Relaxed structures: amorphous SiO2/HfO2 with an oxide layer of 50% La and 50% Tc

Each slab has the added oxide between SiO2 below and HfO2 above. Learned potentials melted, quenched and relaxed it. DFT then relaxed only its middle, for up to 12 steps.

A slab (Hf24La4O116Si24Tc4), relaxed in r2SCAN:
172
Lattice="10.5 0 0 0 10.5 0 0 0 31" pbc="T T F"
O 7.371 4.934 5.326
O 4.651 5.591 5.298
O 2.756 3.813 5.534
O 6.246 7.569 5.513
O 1.428 1.684 5.573
O 9.384 2.866 5.568
O 9.777 0.232 5.837
Si 6.162 5.963 5.815
O 4.251 1.66 6
Si 10.389 1.69 6.141
Si 3.29 5.213 6.117
O 2.093 6.323 6.129
O 6.211 10.37 6.139
Si 2.782 2.344 6.222
O 6.855 2.518 6.178
Si 8.045 3.649 6.154
O 8.3 8.687 6.286
O 0.492 8.458 6.476
Si 6.706 8.83 6.458
Si 5.757 1.38 6.613
Si 9.676 9.382 6.721
Si 1.117 7.121 7.167
O 6.214 5.723 7.42
O 8.59 4.231 7.594
O 3.717 4.89 7.647
O 10.267 6.33 7.653
O 10.495 1.789 7.773
O 2.528 2.356 7.841
O 6.161 8.542 7.955
O 5.701 1.542 8.226
O 9.468 9.701 8.292
Si 9.78 4.975 8.419
O 2.06 7.514 8.439
O 0.676 4.146 8.458
Si 5.046 5.304 8.452
Si 1.121 2.605 8.615
O 5.572 4.04 9.254
O 4.759 6.657 9.297
Si 5.548 8.098 9.355
Si 5.789 2.478 9.569
O 4.561 9.383 9.604
Si 9.797 9.332 9.81
O 9.258 5.327 9.896
Si 1.782 7.835 10.042
O 0.889 9.194 9.982
O 1.103 2.039 10.098
O 7.295 2.226 10.125
O 9.196 7.943 10.463
O 6.576 8.029 10.551
O 0.9 6.64 10.745
O 9.218 10.478 10.766
O 4.796 2.279 10.864
Si 9.788 6.476 10.892
O 2.933 0.363 11.027
Si 3.866 9.581 11.028
O 2.964 8.205 11.108
Si 1.847 1.476 11.407
Si 7.662 2.531 11.671
O 7.486 4.109 11.885
O 9.173 2.161 12.108
O 2.539 2.746 12.109
Si 9.696 0.63 12.18
O 5.035 9.802 12.192
Si 4.15 2.772 12.322
O 0.788 0.735 12.37
O 9.161 6.144 12.361
La 7.324 8.412 12.543
O 6.777 1.479 12.56
O 4.679 4.091 13.001
Si 7.901 5.221 13.003
Si 5.6 0.532 13.192
O 6.708 6.316 13.198
O 9.045 10.205 13.314
O 4.377 1.538 13.43
O 7.954 4.48 14.417
O 6.322 10.237 14.375
La 5.678 4.721 14.924
O 8.108 8.162 15.012
O 0.245 4.703 15.097
La 8.424 0.168 15.456
O 9.848 2.104 15.685
O 0.188 9.538 15.698
O 1.773 7.263 15.999
O 6.36 2.373 16.088
O 6.193 6.826 16.139
Tc 0.274 3.478 16.227
O 1.905 3.033 16.497
Tc 7.819 7.602 16.646
Tc 1.291 8.701 16.725
O 4.184 4.937 16.985
O 8.931 6.41 16.956
O 2.619 9.703 16.978
O 4.022 1.379 17.16
Tc 5.671 1.57 17.437
O 8.546 9.071 17.353
O 6.649 0.143 17.592
O 10.185 4.013 17.763
Hf 5.186 6.318 17.946
O 6.793 4.958 18.035
O 6.67 7.868 18.257
O 0.473 8.393 18.274
O 3.828 7.743 18.545
La 3.148 3.606 18.745
O 5.742 2.656 18.796
O 1.274 2.328 19.456
O 5.107 0.058 19.632
Hf 6.939 9.37 19.647
O 8.697 0.083 19.698
O 8.581 2.786 19.696
O 1.535 5.049 19.683
Hf 7.079 4.226 19.783
O 4.988 5.259 19.759
O 8.85 5.295 19.816
O 1.736 10.054 19.923
Hf 10.379 3.747 19.988
Hf 3.614 9.087 19.953
Hf 10.262 9.236 20.086
O 8.404 8.184 20.426
O 5.571 8.204 20.661
O 3.481 2.297 20.863
O 0.214 7.555 21.096
Hf 1.69 1.22 21.159
O 3.152 7.582 21.205
Hf 5.12 1.248 21.344
Hf 8.531 1.409 21.257
O 6.687 2.553 21.301
Hf 1.721 6.166 21.317
Hf 8.88 6.492 21.338
Hf 4.954 6.434 21.373
O 10.383 2.386 21.528
O 6.928 5.525 21.608
O 10.379 10.373 21.749
O 6.926 10.458 21.678
O 10.434 5.075 21.803
O 3.485 10.393 21.808
O 3.402 5.13 21.873
O 1.662 1.075 23.437
O 5.156 1.073 23.431
O 8.665 1.077 23.429
O 1.662 6.324 23.433
O 5.159 6.324 23.433
O 8.663 6.327 23.431
O 1.66 3.802 23.627
O 5.157 3.803 23.622
O 8.659 3.805 23.623
O 1.662 9.05 23.625
O 5.158 9.053 23.629
O 8.662 9.056 23.625
Hf 3.408 4.922 23.918
Hf 6.909 4.922 23.916
Hf 10.409 4.921 23.916
Hf 3.409 10.171 23.922
Hf 6.91 10.17 23.916
Hf 10.413 10.173 23.918
Hf 1.659 2.337 25.018
Hf 5.158 2.336 25.012
Hf 8.659 2.335 25.011
Hf 1.66 7.586 25.016
Hf 5.16 7.585 25.017
Hf 8.661 7.588 25.013
O 3.411 1.048 25.391
O 6.911 1.046 25.382
O 10.41 1.047 25.388
O 3.409 3.489 25.444
O 6.907 3.486 25.438
O 10.407 3.488 25.442
O 3.409 6.297 25.388
O 6.911 6.297 25.385
O 10.41 6.298 25.385
O 3.408 8.738 25.449
O 6.91 8.738 25.442
O 10.41 8.74 25.442

A slab (Hf24La4O116Si24Tc4), relaxed in r2SCAN:
172
Lattice="10.5 0 0 0 10.5 0 0 0 31" pbc="T T F"
O 0.847 8.879 5.076
O 0.932 1.259 5.291
O 0.265 6.257 5.402
O 2.784 7.264 5.418
Si 1.23 7.497 5.846
Si 0.783 10.255 5.927
O 1.045 3.868 5.996
O 5.348 8.243 6.028
O 8.918 4.305 6.065
O 4.71 5.647 6.156
Si 10.377 4.962 6.309
Si 4.135 7.156 6.275
Si 1.398 2.364 6.42
O 9.794 10.191 6.523
O 8.168 1.87 6.646
O 2.973 2.084 6.722
O 4.761 0.127 6.812
O 6.418 3.913 6.843
O 2.071 10.156 6.945
Si 7.937 3.423 7.02
O 7.31 9.97 7.028
Si 5.804 9.42 7.096
Si 8.584 0.428 7.27
Si 3.33 0.616 7.351
Si 5.347 4.935 7.471
O 1.03 7.616 7.475
O 0.608 2.029 7.801
O 3.703 7.353 7.834
O 10.328 5.417 7.872
O 4.253 4.157 8.38
O 5.888 6.121 8.493
O 8.192 3.64 8.593
Si 0.256 6.779 8.64
O 5.713 8.797 8.6
O 9.165 0.664 8.792
Si 4.938 7.411 8.89
O 3.46 0.611 8.959
Si 10.464 1.573 9.221
O 9.38 7.367 9.319
O 1.348 6.643 9.817
Si 3.937 3.869 9.961
O 1.071 0.76 10.085
O 10.095 2.886 10.104
Si 8.66 3.647 10.125
Si 2.658 1.079 10.264
O 2.888 2.678 10.27
O 4.463 7.38 10.44
O 8.685 5.195 10.639
Si 8.562 6.804 10.611
O 5.351 3.616 10.659
O 3.208 5.118 10.652
O 7.086 7.422 10.837
Si 2.439 6.464 10.997
O 7.735 2.776 11.09
O 3.271 0.303 11.53
Si 6.249 2.802 11.749
Si 5.636 7.657 11.653
O 5.723 1.267 11.765
O 9.462 7.304 11.94
O 5.429 9.22 11.984
Si 4.707 0.136 12.284
O 2.276 7.109 12.361
O 5.527 6.663 12.853
O 6.25 3.48 13.171
Tc 9.068 7.478 13.702
O 4.384 0.318 13.854
O 8.243 8.917 13.943
O 8.084 6.165 14.131
O 3.187 4.2 14.441
La 5.566 5.119 14.53
O 10.43 7.456 14.713
O 0.68 3.274 15.224
Si 5.002 0.366 15.342
O 5.872 9.553 15.621
O 5.765 1.702 15.721
Tc 2.109 3.995 15.766
O 7.356 4.109 15.994
O 1.944 8.807 16.14
O 3.621 0.351 16.336
O 0.87 0.737 16.343
O 6.223 6.658 16.323
O 1.771 5.558 16.395
La 7.856 1.886 16.46
O 2.953 2.996 16.903
Tc 2.066 10.272 17.005
O 8.338 7.542 17.235
Hf 6.397 8.507 17.219
Hf 7.635 5.55 17.25
La 0.099 7.252 17.409
O 9.611 5.036 17.664
O 4.414 8.299 17.721
O 4.495 5.279 17.774
O 7.347 10.39 17.826
O 1.044 9.239 18.317
O 8.802 2.609 18.442
O 0.897 3.22 18.359
O 2.369 0.642 18.745
Si 9.918 3.75 18.661
Hf 3.78 6.864 18.812
Si 5.284 4.468 18.939
O 6.889 4.696 18.906
O 1.839 6.679 18.973
O 4.688 3.004 19.063
Hf 2.67 2.744 19.171
O 6.528 8.443 19.448
O 9.783 7.101 19.845
Hf 7.336 10.305 19.81
Hf 1.115 9.995 20.148
O 9.969 4.398 20.195
O 4.866 5.412 20.234
O 9.498 9.952 20.189
O 5.671 0.642 20.438
O 2.374 4.458 20.38
O 4.061 7.921 20.538
O 0.409 1.452 20.607
Hf 0.91 5.969 20.676
O 2.926 2.12 21.012
O 8.131 1.518 21.172
O 1.089 8.206 21.2
Hf 6.017 7.953 21.416
Hf 9.253 8.02 21.509
O 7.609 6.714 21.587
O 2.606 10.163 21.562
O 7.555 9.247 21.668
Hf 4.308 1.007 21.804
Tc 9.686 1.163 21.818
La 8.227 4.618 21.752
Hf 3.812 4.708 21.874
O 2.396 6.213 22.15
Hf 2.975 8.223 22.154
O 4.981 2.952 22.434
O 10.119 6.246 22.36
O 10.219 10.055 22.447
O 10.024 2.766 22.479
O 5.016 6.365 22.51
O 4.909 9.489 22.476
O 3.752 1.067 24.079
O 8.999 1.065 24.075
O 3.747 4.559 24.081
O 8.996 4.559 24.082
O 3.75 8.058 24.082
O 8.999 8.056 24.08
O 1.025 1.062 24.275
O 6.276 1.06 24.271
O 1.022 4.561 24.284
O 6.274 4.559 24.278
O 1.024 8.058 24.278
O 6.274 8.059 24.275
Hf 5.159 2.809 24.563
Hf 10.409 2.81 24.568
Hf 5.16 6.308 24.565
Hf 10.41 6.31 24.571
Hf 5.162 9.81 24.564
Hf 10.413 9.81 24.562
Hf 2.497 1.061 25.663
Hf 7.747 1.061 25.659
Hf 2.496 4.559 25.667
Hf 7.745 4.559 25.666
Hf 2.495 8.058 25.666
Hf 7.745 8.058 25.663
O 3.788 2.809 26.037
O 9.038 2.809 26.039
O 3.787 6.309 26.036
O 9.037 6.31 26.041
O 3.79 9.812 26.034
O 9.038 9.812 26.029
O 1.347 2.808 26.095
O 6.597 2.809 26.088
O 1.347 6.312 26.098
O 6.597 6.31 26.091
O 1.35 9.811 26.089
O 6.599 9.812 26.088
